Relaxed structures: Pnma PrScO3(100) on Fd-3m Si(100)

2 cells of PrScO3(100) on 6 of Si(100), with [001] along [001]; the film is strained by +1.4% and −3.2% in the plane and +0.9% along its normal. The learned potential PET-MAD placed the film on the substrate, for up to three pairs of terminations. DFT then relaxed up to 6 Å on each side of the interface, with the rest of the substrate held and the rest of the film rigid, and the same atoms of each slab alone.

The interface (12 H, 84 O, 28 Pr, 28 Sc and 102 Si atoms), relaxed in r2SCAN+rVV10:
254
Lattice="3.8403 3.8403 0 -11.5209 11.5209 0 0 0 57.6" pbc="T T F"
H -1.918 5.5 6.757
H 1.923 5.5 6.757
H -5.758 9.34 6.757
H -1.918 9.34 6.757
H -9.598 13.18 6.757
H -5.758 13.18 6.757
H -1.926 3.691 7.907
H 1.915 3.691 7.907
H -5.766 7.531 7.907
H -1.926 7.531 7.907
H -9.606 11.371 7.907
H -5.766 11.371 7.907
Si -1.92 2.223 8.13
Si 1.92 2.223 8.13
Si -5.761 6.063 8.13
Si -1.92 6.063 8.13
Si -9.601 9.904 8.13
Si -5.761 9.904 8.13
Si -0.001 1.895 9.421
Si -3.842 5.736 9.421
Si -0.001 5.736 9.421
Si -7.682 9.576 9.421
Si -3.842 9.576 9.421
Si -7.682 13.416 9.421
Si 0 3.818 10.778
Si -3.84 7.658 10.778
Si 0 7.658 10.778
Si -7.68 11.498 10.778
Si -3.84 11.498 10.778
Si -7.68 15.339 10.778
Si -1.92 3.842 12.134
Si 1.92 3.842 12.134
Si -5.761 7.683 12.134
Si -1.92 7.683 12.134
Si -9.601 11.523 12.134
Si -5.761 11.523 12.134
Si -1.92 1.92 13.489
Si 1.92 1.92 13.489
Si -5.76 5.76 13.489
Si -1.92 5.76 13.489
Si -9.601 9.601 13.489
Si -5.76 9.601 13.489
Si 0 1.92 14.846
Si -3.84 5.76 14.846
Si 0 5.76 14.846
Si -7.681 9.601 14.846
Si -3.84 9.601 14.846
Si -7.681 13.441 14.846
Si 0 0 16.204
Si -3.84 3.84 16.204
Si 0 3.84 16.204
Si -7.681 7.681 16.204
Si -3.84 7.681 16.204
Si -7.681 11.521 16.204
Si -1.92 3.84 17.562
Si 1.92 3.84 17.562
Si -5.76 7.681 17.562
Si -1.92 7.681 17.562
Si -9.601 11.521 17.562
Si -5.76 11.521 17.562
Si -1.92 1.92 18.92
Si 1.92 1.92 18.92
Si -5.76 5.76 18.92
Si -1.92 5.76 18.92
Si -9.601 9.601 18.92
Si -5.76 9.601 18.92
Si 0 1.92 20.277
Si -3.84 5.76 20.277
Si 0 5.76 20.277
Si -7.681 9.601 20.277
Si -3.84 9.601 20.277
Si -7.681 13.441 20.277
Si 0 0 21.635
Si -3.84 3.84 21.635
Si 0 3.84 21.635
Si -7.681 7.681 21.635
Si -3.84 7.681 21.635
Si -7.681 11.521 21.635
Si -1.92 3.84 22.993
Si 1.92 3.84 22.993
Si -5.76 7.681 22.993
Si -1.92 7.681 22.993
Si -9.601 11.521 22.993
Si -5.76 11.521 22.993
Si -1.92 1.92 24.351
Si 1.92 1.92 24.351
Si -5.76 5.76 24.351
Si -1.92 5.76 24.351
Si -9.601 9.601 24.351
Si -5.76 9.601 24.351
Si 0.003 1.913 25.618
Si -3.831 5.745 25.662
Si -0.009 5.787 25.736
Si -7.7 9.631 25.708
Si -3.832 9.623 25.772
Si -7.674 13.399 25.775
Si 0.043 0.066 27
Si -0.021 3.78 26.973
Si -3.758 7.603 27.044
Si -3.802 3.905 27.1
Si -7.749 7.773 27.122
Si -7.686 11.453 27.207
Si 1.914 3.958 28.233
Si -5.713 7.707 28.31
Si -1.86 3.801 28.433
Si -1.862 7.694 28.509
Si -9.69 11.54 28.52
Si -5.78 11.542 28.672
Si -1.021 5.683 29.634
Si -4.827 9.453 29.633
Si -9.292 13.642 29.593
Si 1.446 5.714 29.719
Si -2.436 9.72 29.656
Si -6.516 13.527 29.857
O 1.382 2.473 31.04
O -4.903 8.843 31.227
O -1.461 5.524 31.274
O -7.298 11.25 31.534
Pr -2.45 7.785 32.005
Sc -8.655 10.067 32.23
Sc -5.88 7.317 32.303
O -7.615 8.298 32.277
Sc 0.012 1.545 32.354
Pr -8.125 13.291 32.408
Sc -2.771 4.404 32.468
O -4.023 6.153 32.469
Pr 0.579 4.858 32.643
O -9.909 11.757 32.631
O -1.644 2.763 32.685
Pr -5.47 10.628 32.742
O 2.832 3.964 33.404
O -0.519 7.308 33.366
O -2.773 9.603 33.478
O -6.151 13.061 33.645
O 0.57 2.515 34.051
O -5.316 8.278 34.073
O -1.983 4.944 34.183
O -7.66 10.63 34.179
Pr -4.416 5.808 34.879
O 0.802 5.228 35.043
Pr -10.083 11.48 34.954
O -4.921 10.954 35.13
Sc 1.932 3.455 35.267
Sc -0.968 6.346 35.265
Sc -3.845 9.189 35.253
Sc -6.692 12.045 35.321
O -2.774 7.397 35.439
O -8.491 13.186 35.368
Pr -1.36 3.018 35.502
Pr -7.153 8.769 35.569
O -0.436 0.473 36.398
O -3.948 3.978 36.392
O -6.207 6.213 36.413
O -5.885 13.544 36.484
O 0.883 2.97 37.017
O -1.411 5.278 37.017
O -4.878 8.73 37.017
O -7.171 11.039 37.017
Pr -2.343 7.809 37.826
Pr -8.103 13.57 37.826
O -1.826 2.583 37.963
O -7.587 8.344 37.963
Sc -0.007 1.507 38.172
Sc -2.889 4.388 38.173
Sc -5.768 7.267 38.172
Sc -8.65 10.149 38.173
O -3.953 6.19 38.38
O -9.713 11.95 38.38
Pr 0.405 4.806 38.515
Pr -5.356 10.567 38.515
O 2.948 3.883 39.326
O -0.525 7.334 39.323
O -2.813 9.644 39.326
O -6.286 13.094 39.323
O 0.432 2.536 39.948
O -1.855 4.845 39.946
O -5.328 8.296 39.948
O -7.616 10.606 39.946
Pr -4.395 5.764 40.758
Pr -10.156 11.524 40.758
O 0.847 5.229 40.891
O -4.914 10.989 40.891
Sc 1.912 3.426 41.098
Sc -0.967 6.307 41.1
Sc -3.849 9.186 41.098
Sc -6.728 12.067 41.1
O -2.786 7.385 41.307
O -8.546 13.145 41.307
Pr -1.382 3.01 41.445
Pr -7.142 8.77 41.445
O -0.45 0.478 42.254
O -3.921 3.931 42.256
O -6.21 6.238 42.254
O -9.681 9.691 42.256
O 0.883 2.97 42.874
O -1.411 5.278 42.874
O -4.878 8.73 42.874
O -7.171 11.039 42.874
Pr -2.343 7.809 43.683
Pr -8.103 13.57 43.683
O -1.826 2.583 43.819
O -7.587 8.344 43.819
Sc -0.007 1.507 44.029
Sc -2.889 4.388 44.03
Sc -5.768 7.267 44.029
Sc -8.65 10.149 44.03
O -3.953 6.19 44.237
O -9.713 11.95 44.237
Pr 0.405 4.806 44.372
Pr -5.356 10.567 44.372
O 2.948 3.883 45.183
O -0.525 7.334 45.18
O -2.813 9.644 45.183
O -6.286 13.094 45.18
O 0.432 2.536 45.805
O -1.855 4.845 45.803
O -5.328 8.296 45.805
O -7.616 10.606 45.803
Pr -4.39 5.773 46.625
Pr -10.15 11.534 46.625
O 0.818 5.22 46.82
O -4.942 10.981 46.82
Sc 1.897 3.402 46.977
Sc -0.999 6.301 46.98
Sc -3.864 9.162 46.977
Sc -6.759 12.062 46.98
O -2.772 7.392 47.196
O -8.533 13.153 47.196
Pr -1.368 3.036 47.312
Pr -7.129 8.796 47.312
O -0.469 0.49 48.098
O -3.907 3.935 48.097
O -6.23 6.251 48.098
O -9.668 9.695 48.097
O 0.822 2.942 48.709
O -1.459 5.223 48.711
O -4.938 8.702 48.709
O -7.22 10.983 48.711
Pr -2.4 7.764 49.704
Pr -8.16 13.524 49.704
Sc -0.045 1.354 49.827
O -1.688 2.716 49.832
Sc -3.049 4.358 49.83
Sc -5.805 7.115 49.827
O -7.448 8.476 49.832
Sc -8.809 10.119 49.83
O -4.012 6.151 50.125
O -9.773 11.911 50.125
Pr 0.511 4.915 50.157
Pr -5.249 10.676 50.157
O 2.561 3.929 50.791
O -0.472 6.965 50.794
O -3.199 9.69 50.791
O -6.232 12.726 50.794

The strained slab of Pnma PrScO3(100) alone (84 O, 28 Pr and 28 Sc atoms), relaxed in r2SCAN+rVV10:
140
Lattice="3.8403 3.8403 0 -11.5209 11.5209 0 0 0 33.6" pbc="T T F"
O 1.242 2.964 7.147
O -1.459 5.665 7.146
O -4.519 8.725 7.147
O -7.219 11.425 7.146
O -1.788 2.636 7.792
Pr -2.463 7.72 7.796
O -7.548 8.396 7.792
Pr -8.224 13.481 7.796
Sc 0.013 1.697 8.08
Sc -2.726 4.436 8.079
O -4.095 6.089 8.093
Sc -5.747 7.457 8.079
Sc -8.486 10.197 8.079
O -9.855 11.85 8.094
Pr 0.452 4.875 8.271
Pr -5.309 10.636 8.272
O 3.021 3.935 9.215
O -0.487 7.444 9.214
O -2.74 9.696 9.215
O -6.247 13.205 9.214
O 0.432 2.569 9.819
O -1.852 4.856 9.818
O -5.328 8.329 9.818
O -7.612 10.616 9.818
Pr -4.426 5.759 10.574
Pr -10.187 11.52 10.574
O 0.851 5.273 10.717
O -4.91 11.033 10.718
Sc 1.925 3.476 10.932
Sc -0.945 6.349 10.931
Sc -3.835 9.237 10.932
Sc -6.706 12.11 10.931
O -2.778 7.404 11.07
O -8.539 13.164 11.07
Pr -1.379 3.046 11.308
Pr -7.139 8.806 11.308
O -0.448 0.465 12.121
O -3.957 3.979 12.118
O -6.209 6.225 12.121
O -9.718 9.739 12.118
O 0.879 2.995 12.71
O -1.414 5.303 12.71
O -4.881 8.755 12.71
O -7.174 11.064 12.71
Pr -2.346 7.835 13.519
Pr -8.107 13.595 13.519
O -1.83 2.608 13.655
O -7.59 8.369 13.655
Sc -0.01 1.532 13.865
Sc -2.893 4.413 13.866
Sc -5.771 7.292 13.865
Sc -8.653 10.174 13.866
O -3.956 6.215 14.073
O -9.717 11.976 14.073
Pr 0.401 4.832 14.208
Pr -5.359 10.592 14.208
O 2.944 3.908 15.019
O -0.529 7.359 15.016
O -2.816 9.669 15.019
O -6.289 13.119 15.016
O 0.429 2.561 15.641
O -1.859 4.87 15.639
O -5.332 8.322 15.641
O -7.62 10.631 15.639
Pr -4.399 5.789 16.451
Pr -10.159 11.549 16.451
O 0.843 5.254 16.584
O -4.917 11.015 16.584
Sc 1.908 3.451 16.791
Sc -0.971 6.332 16.792
Sc -3.852 9.211 16.791
Sc -6.731 12.092 16.792
O -2.789 7.41 17
O -8.55 13.17 17
Pr -1.385 3.035 17.138
Pr -7.146 8.796 17.138
O -0.453 0.503 17.947
O -3.924 3.956 17.949
O -6.214 6.263 17.947
O -9.685 9.717 17.949
O 0.879 2.995 18.567
O -1.414 5.303 18.567
O -4.881 8.755 18.567
O -7.174 11.064 18.567
Pr -2.346 7.835 19.376
Pr -8.107 13.595 19.376
O -1.83 2.608 19.512
O -7.59 8.369 19.512
Sc -0.01 1.532 19.722
Sc -2.893 4.413 19.723
Sc -5.771 7.292 19.722
Sc -8.653 10.174 19.723
O -3.956 6.215 19.93
O -9.717 11.976 19.93
Pr 0.401 4.832 20.065
Pr -5.359 10.592 20.065
O 2.944 3.908 20.876
O -0.529 7.359 20.873
O -2.816 9.669 20.876
O -6.289 13.119 20.873
O 0.429 2.561 21.498
O -1.859 4.87 21.496
O -5.332 8.322 21.498
O -7.62 10.631 21.496
Pr -4.393 5.798 22.318
Pr -10.154 11.559 22.318
O 0.815 5.245 22.512
O -4.946 11.006 22.512
Sc 1.893 3.427 22.67
Sc -1.002 6.326 22.672
Sc -3.867 9.187 22.67
Sc -6.763 12.087 22.672
O -2.776 7.417 22.888
O -8.536 13.178 22.888
Pr -1.372 3.061 23.005
Pr -7.132 8.821 23.005
O -0.473 0.515 23.791
O -3.911 3.96 23.79
O -6.233 6.276 23.791
O -9.671 9.72 23.79
O 0.818 2.967 24.402
O -1.463 5.248 24.404
O -4.942 8.727 24.402
O -7.223 11.008 24.404
Pr -2.403 7.789 25.397
Pr -8.164 13.549 25.397
Sc -0.048 1.379 25.52
O -1.691 2.741 25.525
Sc -3.052 4.383 25.522
Sc -5.809 7.14 25.52
O -7.451 8.501 25.525
Sc -8.813 10.144 25.522
O -4.016 6.176 25.818
O -9.776 11.936 25.818
Pr 0.508 4.941 25.85
Pr -5.253 10.701 25.85
O 2.558 3.954 26.484
O -0.475 6.99 26.487
O -3.203 9.715 26.484
O -6.236 12.751 26.487
